Relaxed structures: amorphous Hf84Al16 oxynitride with 35% N

A learned potential made each cell by melting and quenching, and DFT then relaxed it at 0 K.

A cell of the glass, with its volume free (Al6Hf33N22O42), relaxed in r2SCAN+rVV10:
103
Lattice="10.6957 0 0 0 10.6957 0 0 0 10.6957" pbc="T T T"
Al 6.46 1.982 0.095
Hf 1.859 7.226 0.089
Hf 4.097 0.057 0.316
Hf 1.516 1.892 0.31
Hf 3.883 4.455 0.258
O 8.747 6.187 0.404
O 6.061 3.699 0.461
O 3.762 6.643 0.566
O 0.084 8.985 0.637
O 7.934 1.119 0.786
O 8.847 3.742 0.77
N 7.967 9.019 0.77
N 0.548 6.363 1.404
O 5.475 1.238 1.507
Hf 7.369 5.089 1.514
O 2.55 8.651 1.544
O 10.586 0.688 1.561
N 0.717 3.41 1.563
Hf 9.513 7.635 1.599
O 5.195 9.409 1.647
N 2.655 0.865 2.057
Hf 9.296 2.416 2.234
O 3.465 4.347 2.168
Hf 4.257 7.686 2.214
Hf 7.001 10.467 2.234
Hf 1.093 9.828 2.363
N 5.785 6.084 2.529
Hf 1.565 5.089 2.682
O 8.517 6.362 2.982
Al 4.317 1.585 3.123
N 7.836 3.754 3.198
O 10.346 8.575 3.226
N 8.219 1.035 3.525
Hf 1.493 1.946 3.543
Al 4.595 4.983 3.525
O 3.151 6.343 3.534
O 7.248 8.983 3.585
O 5.67 0.604 3.917
N 4.996 3.233 4.061
Hf 6.873 7.005 4.099
O 4.941 8.163 4.066
N 10.333 2.848 4.172
O 0.347 5.688 4.226
N 0.677 0.145 4.337
O 2.221 3.804 4.28
O 2.08 8.672 4.44
Hf 6.899 2.422 4.469
Hf 9.135 4.846 4.454
N 3.134 1.451 4.711
Hf 5.848 9.678 5.143
Hf 9.596 1.14 5.173
O 5.085 5.904 5.208
Hf 0.075 8.714 5.225
Hf 3.513 7.357 5.411
Al 3.856 2.927 5.549
N 7.799 5.816 5.598
Hf 2.485 10.443 5.619
O 9.177 9.859 5.735
Hf 1.185 4.511 5.82
O 6.857 8.109 5.958
N 4.102 9.29 6.11
N 7.955 2.156 6.335
O 9.991 4.567 6.392
O 1.915 6.298 6.427
O 4.996 2.242 6.833
O 9.927 7.608 6.813
N 1.223 9.404 6.948
O 6.568 10.325 6.906
O 10.576 1.446 7.025
N 2.831 3.801 6.952
Hf 6.282 6.446 6.985
N 4.323 7.056 7.527
Hf 8.283 9.262 7.482
O 2.986 0.508 7.624
Hf 6.536 1.399 7.752
Hf 9.145 5.834 7.814
O 7.241 5.015 8.042
Hf 3.003 5.568 8.122
Al 0.422 8.098 8.14
Hf 3.681 8.981 8.163
Hf 9.278 2.451 8.297
Hf 0.996 0.339 8.361
N 7.529 7.625 8.446
Hf 3.531 2.389 8.506
O 8.093 0.201 8.795
O 10.13 9.498 8.804
O 1.592 2.264 8.912
N 9.814 4.215 8.894
O 4.658 4.352 8.91
O 2.094 7.863 8.868
O 7.304 2.737 9.217
O 10.532 6.725 9.166
O 5.314 1.212 9.519
Al 6.416 4.425 9.455
N 4.92 9.211 9.712
O 10.297 1.343 9.763
N 2.111 5.197 9.967
O 2.204 10.606 10.09
Hf 6.565 7.991 10.18
O 6.28 5.989 10.423
N 3.44 2.482 10.639
Hf 9.324 10.394 10.575
Hf 10.425 4.892 10.688

A cell of the glass, with its volume free (Al6Hf32N22O40), relaxed in r2SCAN+rVV10:
100
Lattice="10.7557 0 0 0 10.7557 0 0 0 10.7557" pbc="T T T"
Hf 8.008 9.393 0.135
Hf 1.24 9.741 0.423
O 4.131 1.303 0.521
Hf 1.097 5.72 0.573
Hf 4.91 5.94 0.628
Hf 8.018 6.155 0.712
O 9.973 9.377 0.82
Hf 7.855 2.415 0.881
Hf 4.366 9.839 0.96
N 10.008 6.131 1.09
O 3.257 5.104 1.254
N 0.681 0.829 1.385
O 4.361 7.763 1.416
O 7.556 8.045 1.545
N 0.815 3.738 1.613
N 8.007 0.478 1.666
N 8.405 4.165 1.814
Al 4.652 1.904 2.087
O 6.144 2.795 2.134
N 6.334 5.855 2.116
O 2.633 9.427 2.136
Hf 9.846 10.706 2.425
N 5.162 0.172 2.665
O 3.283 2.812 2.717
O 1.601 6.238 2.743
Hf 1.287 2.128 2.821
Hf 10.012 4.913 2.825
Al 2.597 4.605 2.93
Al 6.952 0.125 3.201
Hf 3.143 7.564 3.23
Hf 6.91 4.256 3.349
Hf 6.959 7.449 3.403
O 10.166 1.622 3.675
N 9.023 6.618 3.791
O 10.634 9.487 3.787
N 7.861 9.392 3.922
O 3.699 5.552 4.047
O 5.071 7.935 4.039
O 1.883 0.632 4.176
O 1.427 3.728 4.269
Hf 3.899 10.581 4.258
N 8.783 4.004 4.517
Al 9.559 8.227 4.492
O 7.313 1.252 4.656
O 6.639 5.88 4.789
O 5.724 3.57 4.992
N 2.89 8.834 4.977
O 3.901 1.629 5.115
Hf 9.019 2.044 5.274
Hf 1.105 9.893 5.425
Al 4.608 4.931 5.46
O 0.348 7.887 5.467
Hf 8.468 5.71 5.632
N 5.4 10.236 5.606
Hf 2.194 2.59 5.77
Hf 7.551 9.908 5.939
O 8.545 7.925 6.043
Hf 4.753 8.291 6.103
N 9.571 0.106 6.321
Hf 5.418 1.981 6.327
N 3.591 3.772 6.62
O 1.702 0.772 6.668
O 4.93 6.228 6.698
O 10.091 5.652 7.026
O 8.802 2.965 7.116
O 0.899 3.344 7.206
O 6.896 0.736 7.278
Hf 0.475 7.292 7.304
N 6.573 8.677 7.413
O 1.242 9.254 7.607
O 7.619 5.921 7.654
O 3.899 9.173 7.784
O 6.154 3.324 7.892
N 2.211 6.444 7.939
Al 8.01 7.648 8.024
N 4.422 1.098 8.085
Hf 10.147 10.235 8.197
Hf 10.135 4.052 8.26
Hf 2.465 4.434 8.294
O 9.726 8.254 8.314
Hf 5.825 5.304 8.357
Hf 2.477 0.29 8.483
Hf 5.651 10.169 8.456
Hf 7.84 1.925 8.653
Hf 3.059 7.852 9.152
O 8.389 10.62 9.208
O 2.426 2.309 9.359
O 4.171 4.415 9.472
O 4.746 6.917 9.536
N 0.657 0.339 9.567
Hf 4.621 2.4 9.63
N 0.818 4.48 9.651
N 9.388 2.656 9.879
O 7.915 7.617 9.858
N 3.073 9.811 10.119
N 6.557 2.012 10.167
O 6.613 5.21 10.242
O 5.984 9.737 10.432
Hf 0.647 2.362 10.533
O 1.577 7.645 10.59

A cell of the glass, with its volume free (Al6Hf33N22O42), relaxed in r2SCAN+rVV10:
103
Lattice="10.7977 0 0 0 10.7977 0 0 0 10.7977" pbc="T T T"
O 6.637 6.694 0.039
N 4.452 8.846 0.002
N 9.467 8.367 0.101
O 1.343 5.288 0.264
N 7.921 2.13 0.389
Hf 8.567 0.204 0.543
Hf 5.786 2.296 0.485
Hf 3.258 4.259 0.534
Al 4.945 7.058 0.511
O 10.594 1.023 0.658
Hf 8.581 6.517 0.753
Hf 0.553 8.281 1.007
N 9.231 4.513 1.121
Hf 3.035 0.401 1.204
O 5.17 0.608 1.285
N 5.191 4.035 1.3
Hf 5.387 9.484 1.658
O 7.406 9.547 1.715
O 10.406 6.717 1.935
N 1.389 10.002 1.897
Hf 0.415 4.839 2.068
Hf 8.653 2.892 2.263
O 5.021 7.302 2.278
N 2.601 4.636 2.597
O 2.041 7.434 2.591
Hf 0.187 0.734 2.727
N 8.906 0.74 2.698
O 2.297 1.568 2.665
O 8.021 6.869 2.718
O 6.653 2.535 2.94
N 10.743 2.852 2.934
O 10.086 8.985 2.981
N 3.863 9.902 2.971
Al 5.47 3.868 3.063
Al 6.405 6.907 3.336
Hf 3.429 6.297 3.487
Hf 8.238 9.785 3.503
Hf 1.967 9.133 3.704
Hf 2.468 3.054 3.937
N 0.113 5.281 4.113
N 5.774 5.403 4.09
Hf 9.927 7.064 4.076
O 8.348 3.821 4.155
O 4.394 3.172 4.335
O 6.446 8.367 4.324
O 6.574 0.088 4.374
O 0.825 10.63 4.728
Hf 7.143 1.998 4.915
Hf 10.291 3.559 4.932
O 3.487 8.147 4.913
Hf 4.851 9.864 4.859
Al 7.384 5.009 5.159
O 8.918 8.786 5.201
N 0.708 7.857 5.253
O 3.033 5.632 5.364
O 3.632 0.467 5.517
O 9.024 1.683 5.546
N 1.257 2.599 5.604
N 8.542 6.295 5.809
N 6.611 3.627 6.06
Hf 4.778 4.585 6.153
Hf 1.891 0.765 6.334
Hf 7.201 8.067 6.367
Hf 10.57 9.262 6.399
Hf 2.389 7.311 6.511
O 5.72 6.396 6.629
O 5.529 9.291 6.738
O 6.624 1.271 6.9
O 3.349 3.327 6.888
O 10.311 4.192 6.911
O 1.855 9.323 7.203
O 0.012 0.379 7.346
N 8.071 9.871 7.335
Hf 8.827 1.01 7.453
Hf 1.388 3.705 7.624
Hf 9.767 6.018 7.552
Al 6.626 2.997 7.842
O 1.16 5.915 7.857
O 10.053 8.013 7.893
O 2 1.675 8.182
N 3.574 7.272 8.191
Hf 6.031 10.651 8.232
N 5.314 4.254 8.345
N 8.308 2.726 8.394
O 7.247 7.465 8.364
O 4.063 0.034 8.504
Hf 5.435 6.248 8.715
Hf 3.87 2.447 8.779
Hf 8.53 8.849 9.13
O 5.816 1.845 9.2
O 2.605 4.162 9.185
Hf 3.109 9.072 9.194
O 0.169 2.913 9.312
O 9.502 0.056 9.423
O 9.071 5.529 9.363
Hf 0.55 0.908 9.535
Al 2.24 6.157 9.55
O 7.093 10.165 9.936
Hf 9.186 3.553 9.963
O 1.643 7.832 10.127
O 1.996 10.551 10.225
N 3.945 5.95 10.396
N 3.512 2.204 10.79

A cell of the glass, with its volume free (Al7Hf30N21O39), relaxed in r2SCAN+rVV10:
97
Lattice="10.5974 0 0 0 10.5974 0 0 0 10.5974" pbc="T T T"
Hf 8.6 3.11 0.151
Hf 6.004 5.742 0.339
Hf 1.261 5.264 0.472
O 3.379 2.226 0.725
O 9.86 1.56 0.766
O 9.034 9.04 0.833
N 6.062 9.809 0.811
N 4.875 7.387 0.889
Hf 1.248 1.923 0.992
O 7.785 6.722 0.956
Hf 5.337 1.122 1.127
O 6.944 2.257 1.333
O 1.659 9.269 1.268
N 0.083 6.703 1.363
Al 4.086 3.786 1.558
Hf 3.782 9.003 1.698
O 0.67 3.679 1.843
O 8.394 4.13 1.834
O 2.779 4.926 2.013
Hf 7.229 8.541 2.002
Al 3.971 6.331 2.212
N 5.399 5.09 2.277
Hf 9.142 5.839 2.641
O 4.82 2.58 2.717
Hf 0.598 8.317 2.729
N 2.79 7.588 2.931
N 4.429 10.54 2.861
O 1.692 1.567 2.97
Hf 6.801 3.549 3.004
N 9.061 7.807 3.335
O 7.438 10.071 3.384
O 10.447 10.179 3.356
N 5.779 7.894 3.488
Hf 1.23 3.872 3.848
Hf 3.57 1.425 3.997
N 7.708 5.205 4.056
O 10.287 5.168 4.155
Al 0.669 0.739 4.431
O 7.46 2.301 4.41
Hf 5.684 9.699 4.488
Hf 6.014 6.179 4.631
Hf 8.905 9.363 4.581
O 0.059 2.421 4.836
O 2.905 3.145 4.82
O 0.952 8.344 4.847
O 5.337 4.118 5.01
N 2.102 5.443 4.986
Hf 2.8 7.428 5.001
O 2.221 0.401 5.241
N 4.925 1 5.579
O 4.075 8.96 5.619
Al 3.652 4.546 5.693
Hf 8.896 5.483 5.753
O 10.109 0.006 5.889
O 4.355 6.282 5.895
O 7.201 9.266 5.859
Hf 6.273 2.565 5.968
O 9.371 7.767 6.283
Hf 9.344 2.084 6.409
N 7.07 6.364 6.369
N 8.128 3.821 6.728
Al 1.533 5.505 6.716
Hf 3.6 10.552 6.791
O 7.55 1.19 6.909
Hf 0.498 8.681 6.898
O 0.001 4.868 7.146
N 1.994 7.3 7.158
Hf 7.684 8.022 7.426
N 2.995 4.575 7.589
O 5.485 3.414 7.756
O 1.781 9.981 7.839
O 2.944 1.579 7.996
N 10.503 2.121 8.024
Hf 6.878 4.983 7.993
O 5.022 9.881 8.086
Hf 3.523 6.39 8.347
Al 1.314 1.058 8.422
Hf 6.631 0.583 8.555
Al 0.226 3.834 8.648
O 8.37 6.439 8.609
N 5.599 6.71 8.876
N 10.328 8.635 9.025
N 7.496 9.386 9.028
Hf 3.81 3.043 9.077
O 8.095 1.392 9.63
O 5.244 1.582 9.705
O 1.683 3.373 9.813
Hf 5.454 8.674 9.768
O 7.155 4.324 9.891
N 2.25 6.754 9.934
Hf 1.706 8.787 9.881
O 0.999 0.403 10.043
N 10.021 4.753 10.06
Hf 9.362 10.403 10.092
Hf 9.408 7.05 10.207
O 3.596 9.462 10.209
O 4.396 4.458 10.447
